Relaxed structures from a DFT study of the reaction Si3H8(g) + H* → SiH3* + Si2H6(g) (exchange with a surface group; the molecule's Si atom gives one of its own H atoms to the leaving group, and takes the surface's) at a surface Si atom on H-covered Si(001)-2×1, with one C atom just under the site

They can include metastable forms and reference structures, such as a clean host or a free molecule. Learned potentials proposed many of the starting structures, and made any amorphous part.

A slab (CH56Si114), relaxed in r2SCAN+rVV10 with the first 64 atoms held:
171
Lattice="15.3748 0 0 0 15.3748 0 0 0 27.5" pbc="T T F"
H 1.922 0.789 6
H 5.766 0.789 6
H 9.609 0.789 6
H 13.453 0.789 6
H 1.922 3.055 6
H 5.766 3.055 6
H 9.609 3.055 6
H 13.453 3.055 6
H 1.922 4.633 6
H 5.766 4.633 6
H 9.609 4.633 6
H 13.453 4.633 6
H 1.922 6.899 6
H 5.766 6.899 6
H 9.609 6.899 6
H 13.453 6.899 6
H 1.922 8.476 6
H 5.766 8.476 6
H 9.609 8.476 6
H 13.453 8.476 6
H 1.922 10.742 6
H 5.766 10.742 6
H 9.609 10.742 6
H 13.453 10.742 6
H 1.922 12.32 6
H 5.766 12.32 6
H 9.609 12.32 6
H 13.453 12.32 6
H 1.922 14.586 6
H 5.766 14.586 6
H 9.609 14.586 6
H 13.453 14.586 6
Si 1.922 1.922 6.968
Si 5.766 1.922 6.968
Si 9.609 1.922 6.968
Si 13.453 1.922 6.968
Si 1.922 5.766 6.968
Si 5.766 5.766 6.968
Si 9.609 5.766 6.968
Si 13.453 5.766 6.968
Si 1.922 9.609 6.968
Si 5.766 9.609 6.968
Si 9.609 9.609 6.968
Si 13.453 9.609 6.968
Si 1.922 13.453 6.968
Si 5.766 13.453 6.968
Si 9.609 13.453 6.968
Si 13.453 13.453 6.968
Si 0 1.922 8.327
Si 3.844 1.922 8.327
Si 7.687 1.922 8.327
Si 11.531 1.922 8.327
Si 0 5.766 8.327
Si 3.844 5.766 8.327
Si 7.687 5.766 8.327
Si 11.531 5.766 8.327
Si 0 9.609 8.327
Si 3.844 9.609 8.327
Si 7.687 9.609 8.327
Si 11.531 9.609 8.327
Si 0 13.453 8.327
Si 3.844 13.453 8.327
Si 7.687 13.453 8.327
Si 11.531 13.453 8.327
Si 11.557 0 9.688
Si 15.328 0.002 9.689
Si 7.657 3.835 9.665
Si 15.359 3.846 9.688
Si 3.902 3.857 9.694
Si 11.563 3.854 9.691
Si 3.903 7.675 9.695
Si 7.655 7.696 9.665
Si 11.563 7.676 9.689
Si 15.361 7.684 9.686
Si 3.863 11.534 9.679
Si 7.646 11.534 9.679
Si 11.557 11.531 9.689
Si 15.329 11.53 9.691
Si 3.864 15.371 9.678
Si 7.645 15.371 9.679
Si 9.591 3.857 10.95
Si 9.591 7.672 10.947
Si 1.912 0.001 10.957
Si 1.947 3.851 10.963
Si 1.948 7.679 10.963
Si 1.912 11.53 10.96
Si 9.596 11.54 10.956
Si 9.595 15.367 10.954
Si 13.437 0.013 11.142
Si 13.463 3.842 11.119
Si 5.809 3.869 11.141
Si 5.809 7.664 11.144
Si 13.464 7.684 11.113
Si 5.752 11.541 11.11
Si 13.438 11.523 11.145
Si 5.752 15.361 11.111
Si 9.584 1.925 12.245
Si 9.586 9.603 12.24
Si 1.916 1.924 12.271
Si 2.04 5.765 12.292
Si 9.448 5.766 12.294
Si 1.918 9.605 12.273
Si 1.908 13.455 12.274
Si 9.588 13.455 12.286
Si 5.743 1.914 12.482
Si 13.479 5.765 12.504
Si 5.743 9.619 12.488
Si 13.432 9.581 12.542
Si 5.751 13.45 12.529
Si 13.431 13.46 12.536
Si 13.43 1.944 12.553
Si 6.103 5.766 12.592
C 7.898 5.766 13.492
Si 7.751 2.024 13.707
Si 0.17 5.765 13.75
Si 11.392 5.765 13.684
Si 7.756 9.504 13.707
Si 0.11 1.936 13.776
Si 3.736 1.919 13.752
Si 11.364 1.957 13.773
Si 3.925 5.766 13.781
Si 0.104 9.589 13.768
Si 3.735 9.611 13.761
Si 11.372 9.567 13.761
Si 0.091 13.459 13.765
Si 3.72 13.454 13.77
Si 7.774 13.454 13.786
Si 11.397 13.46 13.783
Si 8.259 4.191 14.612
Si 8.261 7.339 14.614
Si 10.656 3.92 14.904
Si 10.658 7.612 14.904
Si 8.403 11.449 14.946
Si 0.713 0.006 14.986
Si 3.123 0.005 14.984
Si 10.772 0.025 14.99
Si 8.364 0.08 14.973
Si 0.774 3.856 14.982
Si 3.19 3.854 14.975
Si 0.771 7.675 14.982
Si 3.186 7.673 14.98
Si 0.688 11.526 14.971
Si 3.089 11.528 14.969
Si 10.8 11.506 14.969
H 7.599 4.396 15.935
H 7.601 7.136 15.938
H 11.032 7.594 16.349
H 5.734 9.856 16.315
H 5.802 13.256 16.306
H 0.182 0.005 16.381
H 3.658 0.01 16.378
H 11.292 0.036 16.389
H 7.821 0.09 16.364
H 3.708 3.804 16.375
H 0.253 3.871 16.381
H 11.027 3.942 16.35
H 0.249 7.661 16.381
H 3.699 7.717 16.381
H 7.925 11.437 16.36
H 0.169 11.525 16.371
H 3.57 11.532 16.383
H 11.306 11.493 16.374
Si 5.805 10.39 17.702
Si 5.867 12.741 17.705
H 9 13.332 17.914
H 7.027 9.834 18.341
H 4.672 13.265 18.424
H 4.619 9.899 18.452
Si 7.797 13.549 18.76
H 7.683 15.001 19.054
H 7.991 12.824 20.042

A slab (CH56Si114), relaxed in r2SCAN+rVV10 with the first 64 atoms held:
171
Lattice="15.3748 0 0 0 15.3748 0 0 0 27.5" pbc="T T F"
H 1.922 0.789 6
H 5.766 0.789 6
H 9.609 0.789 6
H 13.453 0.789 6
H 1.922 3.055 6
H 5.766 3.055 6
H 9.609 3.055 6
H 13.453 3.055 6
H 1.922 4.633 6
H 5.766 4.633 6
H 9.609 4.633 6
H 13.453 4.633 6
H 1.922 6.899 6
H 5.766 6.899 6
H 9.609 6.899 6
H 13.453 6.899 6
H 1.922 8.476 6
H 5.766 8.476 6
H 9.609 8.476 6
H 13.453 8.476 6
H 1.922 10.742 6
H 5.766 10.742 6
H 9.609 10.742 6
H 13.453 10.742 6
H 1.922 12.32 6
H 5.766 12.32 6
H 9.609 12.32 6
H 13.453 12.32 6
H 1.922 14.586 6
H 5.766 14.586 6
H 9.609 14.586 6
H 13.453 14.586 6
Si 1.922 1.922 6.968
Si 5.766 1.922 6.968
Si 9.609 1.922 6.968
Si 13.453 1.922 6.968
Si 1.922 5.766 6.968
Si 5.766 5.766 6.968
Si 9.609 5.766 6.968
Si 13.453 5.766 6.968
Si 1.922 9.609 6.968
Si 5.766 9.609 6.968
Si 9.609 9.609 6.968
Si 13.453 9.609 6.968
Si 1.922 13.453 6.968
Si 5.766 13.453 6.968
Si 9.609 13.453 6.968
Si 13.453 13.453 6.968
Si 0 1.922 8.327
Si 3.844 1.922 8.327
Si 7.687 1.922 8.327
Si 11.531 1.922 8.327
Si 0 5.766 8.327
Si 3.844 5.766 8.327
Si 7.687 5.766 8.327
Si 11.531 5.766 8.327
Si 0 9.609 8.327
Si 3.844 9.609 8.327
Si 7.687 9.609 8.327
Si 11.531 9.609 8.327
Si 0 13.453 8.327
Si 3.844 13.453 8.327
Si 7.687 13.453 8.327
Si 11.531 13.453 8.327
Si 11.559 0 9.688
Si 15.329 0.002 9.691
Si 7.656 3.835 9.664
Si 15.359 3.846 9.687
Si 3.902 3.856 9.694
Si 11.564 3.854 9.689
Si 3.902 7.675 9.695
Si 7.656 7.696 9.665
Si 11.563 7.677 9.69
Si 15.359 7.684 9.687
Si 3.864 11.534 9.679
Si 7.646 11.534 9.679
Si 11.557 11.531 9.69
Si 15.328 11.53 9.691
Si 3.863 15.372 9.678
Si 7.646 15.372 9.678
Si 9.591 3.857 10.947
Si 9.59 7.675 10.949
Si 1.912 0 10.959
Si 1.947 3.851 10.963
Si 1.947 7.679 10.963
Si 1.912 11.53 10.959
Si 9.595 11.539 10.957
Si 9.597 15.368 10.953
Si 13.439 0.01 11.146
Si 13.463 3.842 11.118
Si 5.809 3.869 11.14
Si 5.809 7.663 11.142
Si 13.463 7.688 11.117
Si 5.753 11.541 11.111
Si 13.437 11.523 11.146
Si 5.752 15.363 11.108
Si 9.585 1.926 12.243
Si 9.582 9.605 12.247
Si 1.916 1.924 12.271
Si 2.039 5.765 12.291
Si 9.45 5.765 12.29
Si 1.916 9.606 12.272
Si 1.909 13.453 12.276
Si 9.589 13.456 12.285
Si 5.744 1.914 12.481
Si 13.478 5.764 12.503
Si 5.744 9.616 12.488
Si 13.429 9.586 12.549
Si 5.752 13.453 12.525
Si 13.432 13.455 12.543
Si 13.432 1.944 12.552
Si 6.103 5.766 12.59
C 7.899 5.765 13.487
Si 7.752 2.026 13.705
Si 0.168 5.762 13.747
Si 11.392 5.766 13.682
Si 7.752 9.506 13.716
Si 0.11 1.936 13.776
Si 3.737 1.919 13.752
Si 11.366 1.959 13.77
Si 3.925 5.765 13.782
Si 0.106 9.594 13.771
Si 3.736 9.607 13.757
Si 11.366 9.572 13.77
Si 0.097 13.454 13.772
Si 3.725 13.453 13.768
Si 7.773 13.46 13.782
Si 11.394 13.457 13.786
Si 8.259 4.192 14.609
Si 8.261 7.334 14.611
Si 10.656 3.921 14.903
Si 10.658 7.61 14.905
Si 0.715 0.005 14.986
Si 3.124 0.004 14.982
Si 10.772 0.027 14.985
Si 8.365 0.084 14.972
Si 0.774 3.855 14.982
Si 3.189 3.854 14.976
Si 0.764 7.673 14.977
Si 3.176 7.672 14.976
Si 0.709 11.524 14.982
Si 3.115 11.524 14.975
Si 8.377 11.461 14.96
Si 10.781 11.508 14.98
H 7.6 4.397 15.932
H 7.603 7.11 15.931
H 5.872 9.431 16.224
H 11.026 3.942 16.349
H 0.186 0.006 16.382
H 3.656 0.011 16.377
H 11.293 0.039 16.384
H 7.833 0.095 16.366
H 3.706 3.804 16.376
H 0.252 3.871 16.381
H 11.028 7.589 16.351
H 0.243 7.658 16.377
H 3.671 7.715 16.383
H 0.183 11.522 16.38
H 3.637 11.517 16.374
H 7.86 11.475 16.36
H 11.294 11.497 16.383
H 5.771 13.284 16.48
Si 6.257 9.324 17.657
H 7.74 9.272 17.742
Si 6.048 13.223 17.941
H 5.71 8.053 18.199
H 7.5 13.445 18.156
H 5.3 14.323 18.604
H 3.947 11.06 18.929
Si 5.429 11.157 18.853
H 5.956 11.092 20.245

A slab (CH56Si114), relaxed in r2SCAN+rVV10 with the first 64 atoms held:
171
Lattice="15.3748 0 0 0 15.3748 0 0 0 27.5" pbc="T T F"
H 1.922 0.789 6
H 5.766 0.789 6
H 9.609 0.789 6
H 13.453 0.789 6
H 1.922 3.055 6
H 5.766 3.055 6
H 9.609 3.055 6
H 13.453 3.055 6
H 1.922 4.633 6
H 5.766 4.633 6
H 9.609 4.633 6
H 13.453 4.633 6
H 1.922 6.899 6
H 5.766 6.899 6
H 9.609 6.899 6
H 13.453 6.899 6
H 1.922 8.476 6
H 5.766 8.476 6
H 9.609 8.476 6
H 13.453 8.476 6
H 1.922 10.742 6
H 5.766 10.742 6
H 9.609 10.742 6
H 13.453 10.742 6
H 1.922 12.32 6
H 5.766 12.32 6
H 9.609 12.32 6
H 13.453 12.32 6
H 1.922 14.586 6
H 5.766 14.586 6
H 9.609 14.586 6
H 13.453 14.586 6
Si 1.922 1.922 6.968
Si 5.766 1.922 6.968
Si 9.609 1.922 6.968
Si 13.453 1.922 6.968
Si 1.922 5.766 6.968
Si 5.766 5.766 6.968
Si 9.609 5.766 6.968
Si 13.453 5.766 6.968
Si 1.922 9.609 6.968
Si 5.766 9.609 6.968
Si 9.609 9.609 6.968
Si 13.453 9.609 6.968
Si 1.922 13.453 6.968
Si 5.766 13.453 6.968
Si 9.609 13.453 6.968
Si 13.453 13.453 6.968
Si 0 1.922 8.327
Si 3.844 1.922 8.327
Si 7.687 1.922 8.327
Si 11.531 1.922 8.327
Si 0 5.766 8.327
Si 3.844 5.766 8.327
Si 7.687 5.766 8.327
Si 11.531 5.766 8.327
Si 0 9.609 8.327
Si 3.844 9.609 8.327
Si 7.687 9.609 8.327
Si 11.531 9.609 8.327
Si 0 13.453 8.327
Si 3.844 13.453 8.327
Si 7.687 13.453 8.327
Si 11.531 13.453 8.327
Si 11.559 0 9.689
Si 15.327 0.002 9.69
Si 7.657 3.835 9.664
Si 15.358 3.846 9.687
Si 3.902 3.856 9.694
Si 11.563 3.854 9.691
Si 3.902 7.675 9.694
Si 7.657 7.696 9.664
Si 11.564 7.677 9.692
Si 15.359 7.685 9.688
Si 3.863 11.533 9.678
Si 7.647 11.534 9.678
Si 11.558 11.531 9.69
Si 15.327 11.529 9.691
Si 3.862 15.372 9.677
Si 7.647 15.372 9.677
Si 9.59 3.857 10.95
Si 1.91 0.001 10.956
Si 1.946 3.85 10.961
Si 1.947 7.681 10.965
Si 9.59 7.676 10.951
Si 1.911 11.529 10.958
Si 9.596 11.538 10.955
Si 9.597 15.369 10.953
Si 13.438 0.008 11.149
Si 13.463 3.841 11.12
Si 5.81 3.869 11.139
Si 5.81 7.663 11.14
Si 13.464 7.69 11.122
Si 5.753 11.54 11.106
Si 13.438 11.522 11.149
Si 5.753 15.366 11.103
Si 9.583 1.925 12.246
Si 9.582 9.607 12.249
Si 1.916 1.924 12.271
Si 2.037 5.763 12.288
Si 9.449 5.766 12.293
Si 1.919 9.607 12.276
Si 1.905 13.453 12.27
Si 9.591 13.454 12.281
Si 5.745 1.914 12.48
Si 13.479 5.765 12.505
Si 5.745 9.616 12.484
Si 5.753 13.454 12.514
Si 13.432 13.452 12.548
Si 13.431 1.943 12.554
Si 6.104 5.765 12.588
Si 13.432 9.589 12.556
C 7.898 5.765 13.49
Si 3.738 1.919 13.75
Si 7.751 2.024 13.71
Si 0.169 5.763 13.749
Si 11.392 5.766 13.683
Si 7.749 9.507 13.716
Si 0.111 1.935 13.777
Si 11.364 1.957 13.773
Si 3.926 5.76 13.772
Si 0.112 9.596 13.78
Si 3.742 9.611 13.758
Si 11.364 9.576 13.775
Si 0.1 13.451 13.776
Si 3.724 13.455 13.751
Si 7.772 13.457 13.77
Si 11.391 13.454 13.79
Si 8.258 4.192 14.611
Si 8.261 7.338 14.612
Si 10.655 3.921 14.904
Si 10.657 7.611 14.904
Si 0.72 0.004 14.986
Si 3.129 0.002 14.976
Si 10.769 0.025 14.986
Si 8.361 0.074 14.973
Si 0.775 3.855 14.982
Si 3.191 3.854 14.973
Si 0.771 7.672 14.981
Si 3.184 7.667 14.963
Si 0.724 11.527 14.991
Si 3.134 11.534 14.975
Si 8.359 11.463 14.964
Si 10.767 11.508 14.988
H 7.6 4.399 15.935
H 7.608 7.125 15.937
H 0.193 0.006 16.383
H 3.671 -0.001 16.368
H 11.288 0.036 16.386
H 7.826 0.061 16.367
H 3.711 3.808 16.372
H 0.255 3.871 16.382
H 11.025 3.942 16.35
H 11.026 7.589 16.351
H 0.257 7.655 16.383
H 3.695 7.689 16.366
H 0.198 11.526 16.389
H 7.815 11.492 16.353
H 11.283 11.499 16.389
H 3.684 11.557 16.362
H 5.726 9.465 16.591
Si 5.789 9.144 18.045
H 6.28 7.745 18.182
H 2.919 10.46 18.535
H 8.678 10.399 18.64
H 2.872 8.065 18.812
H 6.886 11.991 18.932
Si 3.676 9.29 19.05
Si 7.287 10.575 19.132
H 3.851 9.455 20.517
H 7.26 10.28 20.588

A slab (CH50Si112), relaxed in r2SCAN+rVV10 with the first 64 atoms held:
163
Lattice="15.3748 0 0 0 15.3748 0 0 0 27.5" pbc="T T F"
H 1.922 0.789 6
H 5.766 0.789 6
H 9.609 0.789 6
H 13.453 0.789 6
H 1.922 3.055 6
H 5.766 3.055 6
H 9.609 3.055 6
H 13.453 3.055 6
H 1.922 4.633 6
H 5.766 4.633 6
H 9.609 4.633 6
H 13.453 4.633 6
H 1.922 6.899 6
H 5.766 6.899 6
H 9.609 6.899 6
H 13.453 6.899 6
H 1.922 8.476 6
H 5.766 8.476 6
H 9.609 8.476 6
H 13.453 8.476 6
H 1.922 10.742 6
H 5.766 10.742 6
H 9.609 10.742 6
H 13.453 10.742 6
H 1.922 12.32 6
H 5.766 12.32 6
H 9.609 12.32 6
H 13.453 12.32 6
H 1.922 14.586 6
H 5.766 14.586 6
H 9.609 14.586 6
H 13.453 14.586 6
Si 1.922 1.922 6.968
Si 5.766 1.922 6.968
Si 9.609 1.922 6.968
Si 13.453 1.922 6.968
Si 1.922 5.766 6.968
Si 5.766 5.766 6.968
Si 9.609 5.766 6.968
Si 13.453 5.766 6.968
Si 1.922 9.609 6.968
Si 5.766 9.609 6.968
Si 9.609 9.609 6.968
Si 13.453 9.609 6.968
Si 1.922 13.453 6.968
Si 5.766 13.453 6.968
Si 9.609 13.453 6.968
Si 13.453 13.453 6.968
Si 0 1.922 8.327
Si 3.844 1.922 8.327
Si 7.687 1.922 8.327
Si 11.531 1.922 8.327
Si 0 5.766 8.327
Si 3.844 5.766 8.327
Si 7.687 5.766 8.327
Si 11.531 5.766 8.327
Si 0 9.609 8.327
Si 3.844 9.609 8.327
Si 7.687 9.609 8.327
Si 11.531 9.609 8.327
Si 0 13.453 8.327
Si 3.844 13.453 8.327
Si 7.687 13.453 8.327
Si 11.531 13.453 8.327
Si 11.559 0 9.689
Si 15.327 0.002 9.691
Si 7.657 3.835 9.665
Si 15.359 3.847 9.688
Si 3.902 3.857 9.694
Si 11.563 3.854 9.691
Si 3.902 7.674 9.695
Si 7.656 7.696 9.665
Si 11.562 7.677 9.692
Si 15.359 7.684 9.688
Si 3.864 11.533 9.678
Si 7.647 11.534 9.677
Si 11.559 11.532 9.688
Si 15.328 11.53 9.69
Si 3.862 15.372 9.677
Si 7.647 15.372 9.677
Si 1.911 0.001 10.958
Si 1.947 3.853 10.964
Si 9.59 3.857 10.951
Si 1.947 7.679 10.964
Si 9.589 7.675 10.951
Si 1.912 11.531 10.957
Si 9.597 11.541 10.952
Si 9.597 15.366 10.954
Si 13.438 0.009 11.149
Si 13.462 3.842 11.12
Si 5.809 3.869 11.14
Si 5.809 7.661 11.141
Si 13.462 7.689 11.12
Si 5.754 11.539 11.108
Si 13.439 11.525 11.145
Si 5.752 15.363 11.105
Si 9.585 1.923 12.243
Si 9.584 9.609 12.242
Si 1.916 1.925 12.271
Si 2.04 5.766 12.294
Si 9.446 5.767 12.296
Si 1.916 9.608 12.27
Si 1.907 13.453 12.273
Si 9.589 13.453 12.284
Si 5.742 1.912 12.479
Si 13.477 5.765 12.506
Si 5.746 9.614 12.484
Si 13.432 9.591 12.549
Si 5.753 13.452 12.519
Si 13.431 13.453 12.546
Si 13.431 1.944 12.554
Si 6.1 5.765 12.593
C 7.896 5.758 13.492
Si 7.75 2.013 13.704
Si 0.168 5.765 13.75
Si 11.389 5.766 13.686
Si 7.757 9.503 13.709
Si 0.111 1.937 13.777
Si 3.738 1.92 13.751
Si 11.364 1.957 13.773
Si 3.925 5.769 13.787
Si 0.109 9.598 13.773
Si 3.737 9.612 13.751
Si 11.366 9.581 13.767
Si 7.772 13.448 13.777
Si 0.099 13.453 13.774
Si 3.724 13.453 13.759
Si 11.391 13.453 13.789
Si 8.258 4.178 14.601
Si 8.257 7.333 14.63
Si 10.654 3.919 14.906
Si 10.655 7.62 14.896
Si 0.718 0.005 14.986
Si 3.127 0.003 14.978
Si 10.77 0.024 14.986
Si 8.362 0.069 14.972
Si 0.774 3.857 14.984
Si 3.19 3.855 14.977
Si 0.766 7.677 14.978
Si 3.178 7.681 14.975
Si 0.718 11.526 14.986
Si 3.127 11.528 14.979
Si 8.361 11.452 14.975
Si 10.769 11.508 14.986
H 7.589 4.371 15.923
H 11.021 7.6 16.345
H 0.191 0.006 16.383
H 3.667 0.002 16.37
H 11.289 0.035 16.385
H 7.828 0.064 16.367
H 3.708 3.803 16.377
H 0.254 3.872 16.383
H 11.018 3.941 16.353
H 0.245 7.663 16.378
H 3.676 7.742 16.381
H 0.19 11.523 16.382
H 3.667 11.529 16.371
H 7.827 11.463 16.369
H 11.292 11.496 16.384
H 5.962 6.526 16.71
Si 7.31 7.148 16.77
H 7.18 8.525 17.319
H 8.157 6.353 17.696
